Relaxed surfaces of ScS2Ag2Cl (P-3m1)

Miller indices refer to the conventional cell with roughly a = 3.8 Å, c = 10.8 Å. A slab's termination, or an adsorbate's site, needn't be the most stable one. Unless it was free, the lattice is the bulk crystal's, which may come from another functional.

A (0001) slab (4 Ag, 2 Cl, 4 S and 2 Sc atoms), relaxed in r2SCAN with the first 6 atoms held:
12
Lattice="3.7607 0 0 0 6.5137 0 0 0 25.8362" pbc="T T F"
S 1.88 1.086 11.534
S 0 4.342 11.534
Sc 0 0 12.918
Sc 1.88 3.257 12.918
S 0 2.171 14.302
S 1.88 5.428 14.302
Cl 0 0.271 7.468
Ag 1.88 0.974 9.141
Ag 0 5.326 9.404
Ag 1.88 4.444 16.432
Ag 0 2.283 16.695
Cl 1.88 2.986 18.368

A (0001) slab (2 Ag, 1 Cl, 2 S and 1 Sc atoms), relaxed in r2SCAN with the first 2 atoms held:
6
Lattice="3.7607 0 0 -1.8803 3.2569 0 0 0 24.1266" pbc="T T F"
S 1.88 1.086 11.534
Sc 0 0 12.918
Cl 0 0 7.806
Ag 1.88 1.086 9.092
S 0 2.171 14.335
Ag 0 2.171 16.711

A (10-10) slab (10 Ag, 5 Cl, 10 S and 5 Sc atoms), relaxed in r2SCAN with the first 14 atoms held:
30
Lattice="3.7607 0 0 0 10.9362 0 0 0 30.0987" pbc="T T F"
Sc 0 0 11.792
Cl 0 5.468 11.792
S 1.88 1.384 12.878
Ag 1.88 3.758 12.878
Ag 0 7.178 13.964
S 0 9.552 13.964
Sc 1.88 0 15.049
Cl 1.88 5.468 15.049
S 0 1.384 16.135
Ag 0 3.758 16.135
Ag 1.88 7.178 17.221
S 1.88 9.552 17.221
Sc 0 0 18.306
Cl 0 5.468 18.306
S 0 9.367 7.412
Ag 0 7.07 8.048
Cl 1.88 5.176 8.624
Sc 1.88 10.426 8.672
S 0 1.146 9.463
Ag 0 3.444 10.166
Ag 1.88 7.1 10.262
S 1.88 9.384 10.925
S 1.88 1.552 19.173
Ag 1.88 3.836 19.836
Ag 0 7.492 19.933
S 0 9.79 20.635
Sc 1.88 0.51 21.427
Cl 1.88 5.76 21.475
Ag 0 3.866 22.051
S 0 1.569 22.686

A (01-11) slab (20 Ag, 10 Cl, 20 S and 10 Sc atoms), relaxed in r2SCAN with the first 30 atoms held:
60
Lattice="7.5214 0 0 -1.8803 11.4109 0 0 0 30.5069" pbc="T T F"
Sc 1.88 0.93 12.132
Sc 5.641 0.93 12.132
Ag 0 4.842 12.1
Ag 3.761 4.842 12.1
Ag 1.88 8.428 12.164
Ag 5.641 8.428 12.164
S 0 2.566 12.777
S 3.761 2.566 12.777
Cl 0 7.1 13.693
Cl 3.761 7.1 13.693
S 1.88 0.223 14.608
S 5.641 0.223 14.608
Ag 1.88 5.771 15.221
Ag 5.641 5.771 15.221
Sc 0 1.859 15.253
Sc 3.761 1.859 15.253
Ag 0 9.358 15.286
Ag 3.761 9.358 15.286
S 1.88 3.496 15.899
S 5.641 3.496 15.899
Cl 1.88 8.029 16.814
Cl 5.641 8.029 16.814
S 0 1.152 17.729
S 3.761 1.152 17.729
Ag 0 6.701 18.343
Ag 3.761 6.701 18.343
Sc 1.88 2.789 18.375
Sc 5.641 2.789 18.375
Ag 1.88 10.288 18.407
Ag 5.641 10.288 18.407
Cl -0.251 5.226 7.681
Ag -0.026 7.56 8.248
S 0.021 9.896 8.176
S 3.749 9.855 8.16
Ag 1.003 3.629 8.977
Sc 1.905 11.229 9.113
Sc 5.645 11.16 9.157
Ag 2.738 8.083 9.374
S 1.885 1.536 9.601
S 5.664 1.547 9.566
Ag 5.762 3.908 9.906
Cl 1.921 6.13 10.663
Cl 5.607 6.274 10.691
S 1.879 10.695 11.549
S 5.638 10.687 11.581
S 3.763 4.442 18.925
S 0.001 4.434 18.958
Cl 3.795 8.855 19.816
Cl -0.041 8.999 19.844
Ag 3.639 11.221 20.601
S 1.875 2.182 20.905
S 5.618 2.172 20.941
Ag -0.858 7.046 21.133
Sc -0.024 3.9 21.394
Sc 3.757 3.969 21.35
Ag 2.758 0.089 21.53
S 1.859 5.233 22.331
S 5.653 5.274 22.347
Ag 1.906 7.57 22.259
Cl 2.132 9.903 22.826

A (01-12) slab (10 Ag, 5 Cl, 10 S and 5 Sc atoms), relaxed in r2SCAN with the first 8 atoms held:
30
Lattice="3.7607 0 0 0 12.7291 0 0 0 28.0737" pbc="T T F"
Ag 0 10.611 12.229
Ag 1.88 7.118 13.046
S 1.88 1.588 13.813
Sc 0 3.333 14.037
Cl 1.88 9.698 14.037
S 1.88 5.078 14.261
Ag 1.88 12.278 15.027
Ag 0 8.784 15.844
S 1.88 11.052 8.046
S 1.88 1.65 8.595
Cl 1.88 6.477 8.574
Ag 1.88 4.02 8.683
Sc 0 12.553 8.654
Ag 1.88 9.081 9.381
Ag 0 5.578 10.309
S 0 12.692 11.129
Sc 1.88 1.716 11.216
Cl 0 8.115 11.301
S 0 3.459 11.453
S 0 3.208 16.621
Cl 0 11.281 16.773
Sc 1.88 4.951 16.858
S 0 6.703 16.945
Ag 0 1.089 17.764
Ag 1.88 10.314 18.693
Ag 1.88 2.646 19.391
Sc 0 6.842 19.419
Cl 1.88 0.189 19.499
S 1.88 5.017 19.478
S 1.88 8.343 20.027
